Relaxed structures from a DFT study of interstitial H near the interface of Al2O3 on As-terminated In0.5Ga0.5As(001)

They can include metastable forms and reference structures, such as a clean host or a free molecule. Learned potentials proposed many of the starting structures, and made any amorphous part.

A periodic cell (Al58As56Ga24H5In24O81, charge +1), relaxed in HSE06:
248
Lattice="11.849 0 0 0 11.7451 0 -0.5169 -0.4714 31.2563" pbc="T T T"
As 0.928 0.719 0.218
As 7.965 2.068 0.24
As 4.157 4.711 0.199
As 8.12 7.73 0.263
As 10.655 4.803 0.375
H 5.255 5.744 0.401
As 0.658 6.475 0.47
As 3.462 9.319 0.631
As 9.599 9.678 0.641
In 11.816 2.742 1.548
In 5.796 8.712 1.532
In 5.729 2.931 1.649
Ga 2.66 11.452 1.581
Ga 8.523 -0.009 1.729
Ga 9.01 5.904 1.832
In 11.702 8.588 1.85
Ga 2.621 5.709 1.877
As 4.128 1.293 2.979
As 10.091 1.376 3.093
As 7.384 4.397 3.098
As 4.193 7.181 3.163
As 7.249 10.159 3.193
As 1.418 4.108 3.283
As 1.397 10.111 3.276
As 10.149 7.253 3.474
Ga 2.877 2.714 4.631
Ga 8.695 2.819 4.554
In 11.594 11.602 4.627
In 5.653 11.651 4.614
In 5.717 5.706 4.67
Ga 2.811 8.625 4.652
Ga 8.65 8.705 4.711
In 11.722 5.636 4.756
As 1.454 1.271 6.07
As 7.312 1.354 6.063
As 7.283 7.213 6.149
As 4.134 10.141 6.127
As 10.056 10.119 6.134
As 4.182 4.191 6.152
As 10.02 4.228 6.154
As 1.457 7.169 6.154
In -0.081 2.821 7.495
Ga 8.621 11.547 7.484
In 5.749 2.741 7.642
Ga 2.802 5.692 7.587
Ga 8.698 5.778 7.596
In 11.679 8.644 7.596
In 5.718 8.694 7.627
Ga 2.767 11.575 7.604
As 10.3 1.063 8.791
As 4.122 1.306 9.099
As 1.406 4.274 9.072
As 7.276 4.336 9.079
As 4.128 7.182 9.056
As 10.043 7.229 9.087
As 1.428 10.098 9.087
As 7.32 10.179 9.082
H 9.428 1.993 9.638
Ga 2.773 2.815 10.54
In 11.631 5.739 10.524
Ga 2.778 8.613 10.545
In 5.726 -0.131 10.58
In 5.661 5.778 10.602
Ga 8.681 8.721 10.566
In -0.125 11.535 10.606
Ga 8.409 3.166 10.873
As 1.372 1.404 12.005
As 1.353 7.183 12.013
As 7.287 7.25 12.022
As 4.178 10.061 11.997
As 7.311 1.386 12.074
As 4.114 4.251 12.072
As 10.115 4.303 12.131
As 10.057 10.178 12.064
Ga 2.787 -0.144 13.312
Ga 8.775 -0.001 13.538
Ga 2.661 5.688 13.498
Ga 8.635 5.782 13.473
In -0.196 8.669 13.524
In 5.752 2.864 13.618
In 5.739 8.665 13.619
In -0.169 2.781 13.652
As 4.113 1.255 14.819
As 1.416 10.265 14.821
As 4 7.136 14.941
As 9.969 7.188 14.917
As 7.389 10.297 14.914
As 7.303 4.44 15.08
As 10.118 1.361 15.188
As 1.37 4.276 15.156
Ga 8.766 8.819 16.349
Ga 2.842 8.881 16.283
In 5.61 -0.173 16.404
Ga 2.761 2.552 16.432
Ga 8.688 2.964 16.514
In 11.517 5.81 16.514
In -0.08 -0.218 16.631
In 5.494 5.743 16.594
As 0.739 8.005 17.503
As 6.564 7.993 17.517
H 8.42 0.345 17.742
As 4.565 3.53 17.75
As 2.133 0.584 17.787
As 7.31 1.38 17.789
As 10.643 9.499 17.938
As 4.664 9.613 17.866
As 9.992 4.518 18.257
H 1.072 7.719 18.952
Al 3.017 3.956 19.454
O 9.599 -0.221 19.742
O 1.415 4.668 19.758
O 6.878 5.915 19.828
Al -0.155 3.751 19.878
Al 6.915 7.859 19.916
O 0 1.966 19.964
Al 8.63 5.727 19.985
Al 1.572 1.058 20.087
Al 7.467 1.756 20.226
O 6.942 9.633 20.189
O 4.53 0.354 20.317
O 8.775 7.5 20.399
Al 10.404 1.062 20.508
O 9.139 2.351 20.523
Al 8.336 10.684 20.522
O 2.757 2.495 20.639
O 3.828 5.171 20.565
Al 5.638 10.834 20.649
O 6.087 2.799 20.716
Al 4.498 1.957 20.786
Al 5.477 5.761 20.883
O 7.132 0.175 20.969
Al 2.138 5.845 21.052
O 5.454 7.527 21.091
O 1.132 -0.121 21.279
O 2.639 7.524 21.411
O 11.153 3.874 21.597
O 8.745 4.969 21.606
O 0.399 6.389 21.605
Al 9.841 8.256 21.666
O -0.307 8.889 21.85
O 9.139 9.885 21.877
Al 9.342 3.334 22.021
Al 4.142 8.328 22.018
O 4.739 10.044 22.026
O 10.504 0.754 22.283
O 6.245 5.136 22.406
Al 1.085 7.854 22.394
Al 0.647 10.402 22.369
O 4.412 2.658 22.509
Al 6.178 3.337 22.467
O 1.997 4.768 22.507
O 7.795 2.555 22.637
Al 0.198 4.992 22.639
Al 2.722 3.211 22.77
Al 7.927 5.901 22.927
O 9.272 7.175 22.986
O 1.931 9.399 23.032
Al 9.735 10.853 23.229
Al 11.419 1.853 23.338
O 1.247 2.431 23.312
Al 4.796 10.98 23.591
O 10.106 3.008 23.674
O 4.106 7.725 23.72
O 5.896 0.751 23.751
O 11.411 10.736 23.82
O 8.472 0.028 24.015
Al 7.476 1.488 24.015
O 3.545 0.515 24.124
O 1.24 7.296 24.091
O 7.09 7.05 24.24
O 6.125 3.155 24.313
O -0.396 5.172 24.325
Al 4.644 1.939 24.442
O 8.321 4.857 24.385
O 6.132 10.012 24.377
O 9.047 9.444 24.519
O 3.231 3.298 24.62
Al 8.806 7.723 24.623
Al 2.582 8.569 24.56
Al 5.392 7.184 24.787
Al 9.965 4.295 24.902
O 3.767 9.968 24.853
O -0.022 1.401 25.01
Al 7.711 10.455 24.961
Al 6.682 4.637 25.103
Al 1.533 2.385 25.213
O 5.113 5.478 25.263
Al 0.825 6.086 25.33
Al -0.123 -0.284 25.399
Al 3.027 -0.299 25.674
O 7.905 1.669 25.806
Al 3.602 4.613 25.812
O 2.483 5.902 25.945
O 1.361 10.74 25.937
O 9.585 6.985 25.952
Al 5.322 9.844 25.996
O 1 3.683 26.24
O 2.468 1.3 26.283
O 4.949 1.972 26.262
O 5.331 8.087 26.318
O 2.23 8.434 26.314
O 9.867 3.454 26.448
O 10.333 0.045 26.485
Al 9.532 1.668 26.601
O 7.113 10.25 26.596
O 6.822 4.099 26.749
Al 6.564 2.337 26.756
O 0.307 6.698 26.924
O 4.419 11.107 26.88
Al 10.595 7.551 27.241
O 11.154 9.247 27.266
Al 1.144 9.55 27.339
Al 3.51 2.031 27.534
O 3.521 3.85 27.451
Al 2.164 6.985 27.471
Al 1.123 3.649 27.976
Al 10.638 10.822 27.988
Al 5.218 7.613 28.051
Al 9.703 3.706 28.303
Al 6.766 4.842 28.346
O 3.845 6.524 28.251
Al 7.698 10.017 28.257
O 9.386 1.931 28.37
O 6.91 2.023 28.42
O 6.598 6.576 28.429
O 8.404 8.464 28.383
O 0.479 11.117 28.377
O 1.866 2.122 28.618
Al 4.763 11.216 28.641
O 11.367 4.102 28.667
O 1.702 5.279 28.702
O 1.791 8.444 28.653
O 9.059 11.112 28.714
O 8.472 4.91 28.756
O 10.344 6.755 28.827
O 4.72 9.153 28.784
O 4.465 1.333 28.897
Al 3.625 4.886 28.969
O 6.558 11.174 29.01
Al 8.445 6.855 29.089
Al 8.009 0.803 29.194
O 5.435 4.092 29.216
O 2.994 11.034 29.195
Al 1.567 0.45 29.345
Al -0.069 5.736 29.306
Al 3.075 9.27 29.579
Al 5.681 2.35 29.686
H 9.482 9.423 30.465

A periodic cell (Al58As56Ga24H5In24O81, net moment 1 μB), relaxed in HSE06:
248
Lattice="11.849 0 0 0 11.7451 0 -0.5169 -0.4714 31.2563" pbc="T T T"
As 0.936 0.717 0.216
As 7.975 2.068 0.232
As 4.159 4.701 0.19
As 8.122 7.726 0.258
As 10.658 4.782 0.358
H 5.26 5.732 0.39
As 0.658 6.464 0.469
As 3.457 9.305 0.622
As 9.607 9.67 0.642
In 5.788 8.707 1.537
In 11.816 2.732 1.559
Ga 2.661 11.437 1.584
Ga 8.532 -0.015 1.736
In 5.739 2.918 1.653
Ga 9.01 5.88 1.815
Ga 2.624 5.7 1.877
In 11.701 8.572 1.865
As 4.144 1.274 2.968
As 10.096 1.366 3.104
As 7.386 4.388 3.1
As 4.195 7.17 3.165
As 7.25 10.152 3.185
As 1.425 4.1 3.282
As 1.399 10.102 3.281
As 10.148 7.216 3.463
Ga 2.895 2.699 4.62
Ga 8.699 2.811 4.572
In 5.667 11.647 4.629
In 5.716 5.696 4.682
Ga 2.814 8.616 4.663
Ga 8.648 8.674 4.693
In 11.6 11.591 4.652
In 11.723 5.615 4.774
As 1.484 1.265 6.053
As 7.321 1.349 6.081
As 7.282 7.207 6.149
As 4.143 10.133 6.131
As 10.045 10.082 6.109
As 4.179 4.178 6.153
As 10.022 4.213 6.175
As 1.453 7.164 6.159
In -0.07 2.781 7.497
Ga 8.66 11.533 7.485
Ga 2.799 5.684 7.597
Ga 8.672 5.761 7.617
In 11.673 8.646 7.608
In 5.727 8.69 7.643
Ga 2.778 11.575 7.614
In 5.77 2.766 7.664
As 10.387 0.974 8.728
As 4.139 1.305 9.107
As 1.394 4.266 9.077
As 7.266 4.355 9.113
As 4.128 7.177 9.062
As 10.043 7.217 9.094
As 1.447 10.082 9.089
As 7.327 10.186 9.088
H 9.489 2.047 9.692
Ga 2.772 2.811 10.543
Ga 2.787 8.606 10.546
In 5.755 -0.113 10.614
In 11.615 5.719 10.557
In 5.662 5.774 10.603
Ga 8.683 8.719 10.569
In -0.116 11.518 10.585
Ga 8.561 3.039 10.731
As 1.358 1.403 12.004
As 1.351 7.186 12.019
As 7.279 7.257 12.03
As 4.177 10.07 12.002
As 7.308 1.43 12.094
As 4.105 4.258 12.081
As 10.056 10.186 12.066
As 10.073 4.318 12.156
Ga 2.779 -0.134 13.315
Ga 8.747 0.016 13.521
Ga 2.654 5.694 13.507
Ga 8.635 5.797 13.481
In -0.203 8.675 13.527
In -0.185 2.813 13.633
In 5.748 2.869 13.617
In 5.737 8.675 13.622
As 4.098 1.27 14.827
As 1.416 10.268 14.832
As 9.957 7.207 14.937
As 7.394 10.3 14.923
As 3.999 7.142 14.957
As 7.296 4.45 15.088
As 10.121 1.366 15.177
As 1.366 4.277 15.168
Ga 2.837 8.883 16.301
In 5.604 -0.17 16.388
Ga 2.749 2.553 16.442
Ga 8.774 8.839 16.37
Ga 8.689 2.963 16.494
In 11.513 5.82 16.51
In -0.083 -0.207 16.631
In 5.498 5.745 16.604
As 0.735 8.011 17.521
As 6.56 8.001 17.527
H 8.417 0.343 17.732
As 2.127 0.592 17.807
As 7.31 1.381 17.775
As 4.56 3.522 17.769
As 4.669 9.629 17.884
As 10.65 9.515 17.966
As 9.989 4.523 18.259
H 1.072 7.715 18.968
Al 3.007 3.961 19.457
O 9.583 -0.213 19.748
O 1.408 4.672 19.764
O 6.877 5.913 19.834
Al -0.165 3.756 19.876
Al 6.911 7.858 19.918
O -0.007 1.97 19.976
Al 8.63 5.726 19.984
Al 1.567 1.062 20.099
Al 7.467 1.755 20.202
O 6.936 9.629 20.201
O 4.51 0.367 20.324
O 8.771 7.499 20.404
Al 10.396 1.066 20.51
O 9.133 2.353 20.528
Al 8.322 10.688 20.525
O 3.822 5.175 20.571
Al 5.615 10.833 20.619
O 2.745 2.511 20.677
O 6.099 2.806 20.713
Al 4.503 1.977 20.768
Al 5.475 5.759 20.885
O 7.113 0.179 20.952
Al 2.133 5.85 21.054
O 5.451 7.524 21.096
O 1.127 -0.114 21.294
O 2.633 7.529 21.412
O 11.149 3.877 21.6
O 8.744 4.971 21.609
O 0.394 6.393 21.608
Al 9.836 8.261 21.664
O -0.312 8.893 21.854
O 9.134 9.891 21.879
Al 9.339 3.336 22.023
Al 4.139 8.33 22.014
O 4.73 10.047 22.016
O 10.497 0.753 22.286
O 6.245 5.137 22.41
Al 1.081 7.857 22.394
Al 0.642 10.404 22.375
O 4.423 2.663 22.503
Al 6.184 3.336 22.465
O 1.995 4.77 22.508
O 7.799 2.559 22.648
Al 0.197 4.993 22.639
Al 2.719 3.201 22.728
Al 7.927 5.904 22.926
O 9.27 7.179 22.986
O 1.926 9.402 23.034
Al 9.733 10.861 23.227
Al 11.42 1.856 23.333
O 1.246 2.434 23.3
Al 4.795 10.984 23.58
O 10.107 3.008 23.677
O 4.103 7.728 23.717
O 5.896 0.752 23.756
O 11.406 10.737 23.824
O 8.468 0.03 24.017
Al 7.473 1.491 24.02
O 3.542 0.519 24.115
O 1.239 7.298 24.09
O 7.088 7.05 24.241
O 6.125 3.156 24.315
O -0.398 5.175 24.324
Al 4.641 1.945 24.434
O 8.322 4.861 24.386
O 6.129 10.01 24.368
O 9.044 9.446 24.52
O 3.23 3.297 24.607
Al 8.805 7.724 24.624
Al 2.582 8.572 24.558
Al 5.389 7.184 24.783
O 3.766 9.973 24.847
Al 9.964 4.296 24.903
O -0.013 1.403 25.003
Al 7.707 10.455 24.955
Al 6.681 4.641 25.098
Al 1.543 2.392 25.198
O 5.11 5.479 25.258
Al 0.826 6.086 25.326
Al -0.12 -0.277 25.399
Al 3.027 -0.293 25.667
O 7.904 1.671 25.809
Al 3.598 4.611 25.802
O 2.485 5.905 25.94
O 1.363 10.743 25.933
O 9.584 6.987 25.952
Al 5.319 9.846 25.988
O 1.006 3.688 26.227
O 2.469 1.304 26.276
O 4.947 1.978 26.257
O 5.328 8.089 26.312
O 2.233 8.437 26.311
O 9.866 3.456 26.449
O 10.336 0.054 26.485
Al 9.529 1.673 26.605
O 7.109 10.249 26.59
O 6.823 4.104 26.745
Al 6.56 2.342 26.755
O 0.307 6.705 26.914
O 4.42 11.112 26.872
Al 10.596 7.553 27.239
O 11.155 9.251 27.262
Al 1.145 9.553 27.336
O 3.516 3.853 27.446
Al 3.51 2.033 27.53
Al 2.161 6.985 27.47
Al 1.129 3.655 27.964
Al 5.217 7.617 28.046
Al 10.639 10.826 27.986
O 3.846 6.527 28.246
Al 9.705 3.708 28.312
Al 6.768 4.849 28.341
Al 7.698 10.018 28.251
O 9.387 1.934 28.372
O 6.909 2.024 28.417
O 6.599 6.582 28.421
O 8.41 8.466 28.374
O 0.48 11.121 28.37
O 1.866 2.125 28.61
O 1.791 8.447 28.648
Al 4.763 11.219 28.635
O 11.373 4.104 28.655
O 1.702 5.288 28.692
O 9.058 11.115 28.706
O 8.473 4.915 28.751
O 10.348 6.757 28.824
O 4.718 9.157 28.775
O 4.466 1.336 28.892
Al 3.628 4.889 28.966
O 6.557 11.173 29.003
Al 8.448 6.861 29.092
Al 8.007 0.805 29.195
O 5.438 4.096 29.205
O 2.995 11.036 29.188
Al 1.567 0.453 29.344
Al -0.07 5.733 29.312
Al 3.075 9.272 29.577
Al 5.681 2.355 29.688
H 9.501 9.411 30.468

A periodic cell (Al58As56Ga24H5In24O81, net moment 1 μB), relaxed in HSE06:
248
Lattice="11.849 0 0 0 11.7451 0 -0.5169 -0.4714 31.2563" pbc="T T T"
As 0.923 0.725 0.215
As 7.967 2.075 0.237
As 4.148 4.71 0.196
As 8.121 7.737 0.268
As 10.653 4.812 0.386
H 5.251 5.737 0.399
As 0.657 6.483 0.489
As 3.459 9.321 0.63
As 9.603 9.682 0.65
In 5.79 8.717 1.549
In 11.814 2.747 1.559
Ga 2.652 11.453 1.584
Ga 8.533 0.001 1.739
In 5.718 2.921 1.66
Ga 9.006 5.915 1.846
Ga 2.621 5.709 1.891
In 11.687 8.582 1.89
As 4.107 1.293 2.989
As 10.096 1.382 3.104
As 7.377 4.401 3.091
As 4.19 7.182 3.172
As 7.255 10.168 3.193
As 1.415 4.109 3.295
As 1.394 10.117 3.285
As 10.141 7.245 3.515
Ga 8.689 2.831 4.557
In 5.647 11.653 4.615
Ga 2.857 2.713 4.666
In 5.716 5.705 4.68
Ga 2.803 8.626 4.667
Ga 8.655 8.735 4.744
In 11.607 11.616 4.654
In 11.717 5.607 4.802
As 7.298 1.371 6.045
As 1.434 1.283 6.122
As 7.281 7.221 6.146
As 4.137 10.138 6.127
As 4.173 4.199 6.161
As 10.009 4.193 6.189
As 1.445 7.176 6.169
As 10.053 10.168 6.17
Ga 8.609 11.612 7.518
In 11.663 2.71 7.636
In 5.769 2.774 7.649
Ga 2.787 5.689 7.606
Ga 8.677 5.766 7.594
In 5.698 8.671 7.637
In 11.665 8.659 7.616
Ga 2.79 11.587 7.609
As 4.155 1.308 9.104
As 1.4 4.253 9.075
As 7.307 4.33 9.091
As 4.12 7.168 9.078
As 10.05 7.208 9.087
As 1.44 10.117 9.079
As 7.301 10.156 9.061
As 9.84 1.133 9.285
H 9.003 0.211 10.251
Ga 2.804 2.829 10.537
In 11.643 5.721 10.545
In -0.079 -0.155 10.596
In 5.771 -0.123 10.602
Ga 8.667 2.918 10.58
In 5.701 5.764 10.595
Ga 2.782 8.625 10.554
Ga 8.701 8.726 10.552
As 1.42 1.421 12.023
As 1.363 7.187 12.019
As 7.309 7.251 12.017
As 4.194 10.067 11.998
As 10.101 10.179 12.048
As 7.341 1.437 12.05
As 4.137 4.262 12.077
As 10.091 4.254 12.072
Ga 2.812 -0.144 13.324
Ga 8.655 5.742 13.426
Ga 8.769 0.002 13.483
Ga 2.675 5.69 13.497
In -0.194 8.661 13.527
In -0.17 2.807 13.617
In 5.78 2.857 13.593
In 5.754 8.658 13.609
As 4.135 1.264 14.824
As 1.429 10.261 14.825
As 4.014 7.136 14.95
As 9.971 7.157 14.9
As 7.413 10.291 14.897
As 7.314 4.44 15.073
As 10.131 1.357 15.157
As 1.381 4.269 15.154
Ga 8.786 8.806 16.325
Ga 2.853 8.88 16.291
In 5.635 -0.182 16.383
Ga 2.77 2.546 16.431
Ga 8.705 2.953 16.481
In 11.528 5.806 16.503
In -0.076 -0.212 16.615
In 5.516 5.738 16.591
As 0.744 8.003 17.505
As 6.578 7.994 17.517
H 8.439 0.345 17.74
As 2.132 0.587 17.796
As 7.328 1.378 17.773
As 4.571 3.523 17.765
As 10.649 9.496 17.925
As 4.685 9.621 17.874
As 9.996 4.52 18.256
H 1.066 7.71 18.956
Al 3.014 3.961 19.453
O 9.6 -0.221 19.75
O 1.415 4.672 19.762
O 6.884 5.914 19.833
Al -0.159 3.757 19.875
Al 6.92 7.858 19.913
O -0.001 1.971 19.974
Al 8.638 5.726 19.983
Al 1.571 1.061 20.091
Al 7.471 1.755 20.201
O 6.945 9.629 20.198
O 4.52 0.364 20.324
O 8.779 7.499 20.404
Al 10.403 1.065 20.511
O 9.138 2.35 20.529
Al 8.332 10.686 20.523
O 3.829 5.175 20.569
Al 5.627 10.833 20.623
O 2.752 2.508 20.668
O 6.102 2.803 20.715
Al 4.506 1.974 20.77
Al 5.481 5.76 20.882
O 7.124 0.178 20.952
Al 2.139 5.849 21.052
O 5.456 7.526 21.092
O 1.129 -0.114 21.288
O 2.639 7.529 21.411
O 11.154 3.877 21.599
O 8.748 4.971 21.609
O 0.4 6.393 21.607
Al 9.84 8.26 21.667
O -0.308 8.893 21.852
O 9.138 9.89 21.881
Al 9.343 3.336 22.023
Al 4.146 8.33 22.014
O 4.738 10.047 22.018
O 10.502 0.755 22.287
O 6.248 5.137 22.408
Al 1.086 7.859 22.391
Al 0.645 10.406 22.373
O 4.424 2.664 22.504
Al 6.186 3.337 22.466
O 1.999 4.771 22.507
Al 0.201 4.994 22.638
O 7.802 2.56 22.65
Al 2.722 3.204 22.736
Al 7.929 5.903 22.926
O 9.272 7.179 22.989
O 1.93 9.404 23.032
Al 9.735 10.861 23.228
Al 11.423 1.857 23.335
O 1.248 2.436 23.304
Al 4.798 10.985 23.583
O 10.111 3.011 23.678
O 4.107 7.73 23.717
O 5.898 0.754 23.756
O 11.408 10.736 23.824
O 8.471 0.031 24.02
Al 7.476 1.492 24.022
O 3.545 0.52 24.118
O 1.243 7.302 24.087
O 7.089 7.05 24.243
O 6.126 3.159 24.316
O -0.395 5.177 24.323
Al 4.643 1.947 24.438
O 8.323 4.862 24.388
O 6.131 10.013 24.373
O 9.045 9.446 24.523
O 3.231 3.299 24.612
Al 8.805 7.724 24.626
Al 2.583 8.575 24.558
Al 5.39 7.185 24.786
O 3.768 9.974 24.849
Al 9.967 4.298 24.903
O -0.012 1.403 25.005
Al 7.71 10.456 24.959
Al 6.682 4.642 25.102
Al 1.541 2.392 25.204
O 5.111 5.48 25.261
Al 0.826 6.094 25.324
Al -0.12 -0.278 25.4
Al 3.029 -0.293 25.67
O 7.904 1.673 25.811
Al 3.599 4.613 25.807
O 2.482 5.904 25.941
O 1.363 10.744 25.934
O 9.582 6.987 25.956
Al 5.32 9.847 25.992
O 1.001 3.685 26.235
O 2.469 1.305 26.28
O 4.947 1.98 26.261
O 5.328 8.09 26.315
O 2.233 8.438 26.312
O 10.336 0.054 26.486
O 9.867 3.458 26.45
Al 9.529 1.673 26.607
O 7.111 10.249 26.594
O 6.822 4.105 26.749
Al 6.56 2.343 26.759
O 0.306 6.71 26.91
O 4.421 11.112 26.875
Al 10.596 7.553 27.243
O 11.153 9.252 27.265
Al 1.145 9.555 27.337
Al 3.507 2.036 27.535
O 3.515 3.856 27.45
Al 2.157 6.986 27.472
Al 1.121 3.657 27.971
Al 5.214 7.617 28.049
Al 10.638 10.827 27.989
O 3.842 6.527 28.249
Al 9.701 3.71 28.31
Al 6.764 4.85 28.347
Al 7.697 10.019 28.256
O 9.384 1.937 28.373
O 6.907 2.025 28.422
O 6.596 6.583 28.428
O 8.408 8.467 28.382
O 0.479 11.123 28.371
O 1.864 2.128 28.614
Al 4.761 11.22 28.639
O 11.367 4.103 28.67
O 1.693 5.29 28.699
O 1.789 8.449 28.651
O 9.057 11.117 28.708
O 8.471 4.916 28.756
O 10.349 6.757 28.829
O 4.715 9.158 28.779
O 4.464 1.338 28.895
Al 3.623 4.891 28.972
O 6.555 11.174 29.007
Al 8.447 6.862 29.099
Al 8.006 0.806 29.2
O 5.434 4.097 29.212
O 2.992 11.038 29.189
Al 1.564 0.456 29.347
Al -0.076 5.731 29.333
Al 3.072 9.275 29.581
Al 5.679 2.356 29.693
H 9.512 9.416 30.479

A periodic cell (Al58As56Ga24H5In24O81, charge -1), relaxed in HSE06:
248
Lattice="11.849 0 0 0 11.7451 0 -0.5169 -0.4714 31.2563" pbc="T T T"
As 0.926 0.746 0.21
As 7.945 2.087 0.224
As 4.147 4.715 0.186
As 8.114 7.752 0.255
As 10.655 4.832 0.378
H 5.25 5.743 0.379
As 0.661 6.504 0.486
As 3.457 9.347 0.625
As 9.596 9.698 0.636
In 11.809 2.764 1.561
In 5.781 8.733 1.559
Ga 2.648 11.475 1.593
Ga 8.523 0.012 1.741
In 5.716 2.944 1.685
Ga 9.001 5.93 1.84
Ga 2.624 5.72 1.887
In 11.686 8.612 1.881
As 4.107 1.306 3.001
As 10.091 1.392 3.094
As 7.383 4.416 3.102
As 4.186 7.193 3.167
As 7.247 10.187 3.195
As 1.416 4.125 3.288
As 1.39 10.138 3.289
As 10.136 7.276 3.492
In 5.658 -0.065 4.644
Ga 8.698 2.829 4.582
Ga 2.851 2.729 4.677
In 5.71 5.724 4.69
Ga 2.805 8.643 4.672
In 11.589 11.627 4.664
In 11.712 5.645 4.779
Ga 8.649 8.746 4.752
As 1.417 1.303 6.119
As 7.301 1.388 6.077
As 7.276 7.238 6.146
As 4.129 10.161 6.131
As 4.18 4.202 6.163
As 10.008 4.25 6.157
As 1.444 7.191 6.16
As 10.04 10.178 6.179
Ga 8.65 -0.093 7.57
In 11.672 2.803 7.584
Ga 2.796 5.706 7.597
Ga 8.58 5.715 7.639
In 5.713 8.705 7.64
In 11.667 8.672 7.621
Ga 2.768 11.598 7.626
In 5.839 2.877 7.701
As 10.114 1.266 8.992
As 10.028 7.206 9.048
As 4.168 1.337 9.06
As 1.411 4.268 9.07
As 4.151 7.163 9.067
As 1.441 10.108 9.101
As 7.335 10.178 9.08
As 7.491 4.186 9.211
In 11.668 -0.153 10.543
Ga 2.8 2.796 10.537
In 5.778 5.676 10.477
In 11.626 5.739 10.511
Ga 2.791 8.6 10.545
In 5.726 -0.139 10.567
Ga 8.703 8.693 10.559
Ga 9.244 2.304 11.045
As 1.398 1.382 11.985
H 10.233 1.377 11.995
As 4.141 4.28 12.03
As 1.365 7.171 12.009
As 7.264 7.235 11.987
As 4.184 10.051 11.997
As 10.078 10.146 12.038
As 7.261 1.352 12.08
As 10.114 4.331 12.105
Ga 2.8 -0.143 13.299
Ga 8.625 5.772 13.412
Ga 8.754 -0.019 13.471
Ga 2.682 5.673 13.482
In -0.192 8.655 13.507
In -0.169 2.815 13.581
In 5.756 2.877 13.562
In 5.756 8.65 13.6
As 4.137 1.254 14.81
As 1.428 10.255 14.82
As 4.013 7.126 14.948
As 9.972 7.153 14.898
As 7.431 10.251 14.914
As 10.137 1.355 15.143
As 7.311 4.43 15.06
As 1.406 4.241 15.157
Ga 8.792 8.782 16.345
Ga 2.845 8.867 16.289
In 5.64 -0.209 16.353
Ga 2.78 2.525 16.431
Ga 8.708 2.933 16.455
In 11.541 5.784 16.474
In -0.087 -0.217 16.604
In 5.515 5.718 16.583
As 0.741 7.985 17.502
As 6.566 7.974 17.525
H 8.431 0.336 17.727
As 2.126 0.574 17.8
As 7.319 1.369 17.752
As 4.576 3.497 17.788
As 10.656 9.484 17.936
As 4.684 9.616 17.877
As 9.992 4.521 18.245
H 1.071 7.681 18.949
Al 3.003 3.963 19.444
O 9.591 -0.224 19.748
O 1.406 4.674 19.758
O 6.884 5.905 19.838
Al -0.171 3.757 19.862
Al 6.913 7.851 19.91
O -0.009 1.97 19.971
Al 8.639 5.722 19.973
Al 1.565 1.059 20.088
Al 7.468 1.748 20.17
O 6.939 9.62 20.199
O 4.506 0.374 20.324
O 8.773 7.495 20.402
Al 10.396 1.063 20.502
O 9.13 2.345 20.525
Al 8.32 10.683 20.516
O 3.82 5.176 20.564
Al 5.607 10.828 20.59
Al 4.509 1.993 20.734
O 2.738 2.517 20.683
O 6.115 2.807 20.706
O 7.11 0.177 20.93
Al 5.477 5.754 20.878
Al 2.131 5.851 21.044
O 5.452 7.518 21.094
O 1.121 -0.11 21.292
O 2.632 7.531 21.406
O 11.15 3.872 21.593
O 8.749 4.969 21.604
O 0.393 6.394 21.603
Al 9.833 8.262 21.658
O -0.315 8.894 21.849
O 9.13 9.892 21.877
Al 9.338 3.333 22.016
Al 4.141 8.33 22.004
O 4.727 10.047 22.002
O 10.494 0.752 22.282
O 6.246 5.134 22.407
Al 1.079 7.86 22.385
Al 0.636 10.407 22.37
O 4.428 2.668 22.488
Al 6.188 3.332 22.456
O 1.995 4.771 22.498
Al 0.197 4.99 22.629
O 7.803 2.562 22.655
Al 2.717 3.195 22.692
Al 7.928 5.902 22.916
O 9.266 7.181 22.983
O 1.921 9.406 23.028
Al 9.73 10.869 23.218
Al 11.422 1.858 23.321
O 1.245 2.439 23.287
Al 4.792 10.989 23.565
O 10.11 3.009 23.672
O 4.1 7.733 23.71
O 5.893 0.755 23.753
O 11.4 10.736 23.822
O 8.465 0.032 24.015
Al 7.47 1.494 24.02
O 3.539 0.524 24.103
O 1.238 7.303 24.081
O 7.083 7.047 24.239
O 6.122 3.16 24.31
O -0.401 5.179 24.314
Al 4.635 1.953 24.423
O 8.322 4.864 24.38
O 6.124 10.011 24.358
O 9.037 9.445 24.517
O 3.226 3.301 24.595
Al 8.799 7.724 24.62
Al 2.578 8.577 24.551
Al 5.383 7.187 24.777
O 3.762 9.979 24.837
Al 9.964 4.297 24.894
Al 7.701 10.454 24.946
O -0.008 1.405 24.99
Al 6.677 4.648 25.088
Al 1.543 2.4 25.184
O 5.103 5.482 25.25
Al 0.822 6.092 25.314
Al -0.123 -0.271 25.393
Al 3.024 -0.286 25.657
O 7.897 1.676 25.807
Al 3.591 4.613 25.792
O 2.479 5.909 25.932
O 1.36 10.749 25.927
O 9.577 6.99 25.95
Al 5.312 9.851 25.978
O 4.939 1.987 26.249
O 0.998 3.692 26.217
O 2.465 1.31 26.266
O 5.32 8.094 26.305
O 2.23 8.443 26.305
O 9.863 3.461 26.444
O 10.334 0.065 26.479
Al 9.52 1.679 26.605
O 7.101 10.252 26.581
Al 6.551 2.352 26.749
O 6.818 4.114 26.737
O 0.302 6.718 26.894
O 4.416 11.118 26.861
Al 10.593 7.557 27.236
O 11.148 9.258 27.257
Al 1.141 9.561 27.331
O 3.505 3.862 27.438
Al 3.5 2.042 27.523
Al 2.148 6.989 27.465
Al 1.118 3.666 27.955
Al 5.205 7.624 28.04
Al 10.632 10.833 27.981
O 3.835 6.532 28.24
Al 7.691 10.024 28.243
Al 9.696 3.717 28.306
Al 6.76 4.859 28.334
O 9.377 1.944 28.37
O 6.898 2.031 28.409
O 6.59 6.592 28.416
O 8.407 8.473 28.366
O 0.472 11.13 28.364
O 1.856 2.135 28.598
O 1.784 8.455 28.643
Al 4.753 11.227 28.626
O 11.363 4.108 28.657
O 8.465 4.924 28.745
O 1.686 5.299 28.686
O 9.048 11.125 28.694
O 10.346 6.761 28.821
O 4.707 9.165 28.766
O 4.457 1.344 28.883
Al 3.619 4.895 28.963
O 6.547 11.177 28.993
Al 8.443 6.872 29.096
Al 7.993 0.813 29.196
O 5.428 4.105 29.195
O 2.984 11.046 29.17
Al 1.557 0.464 29.34
Al -0.085 5.73 29.34
Al 3.065 9.284 29.575
Al 5.671 2.363 29.687
H 9.5 9.435 30.464
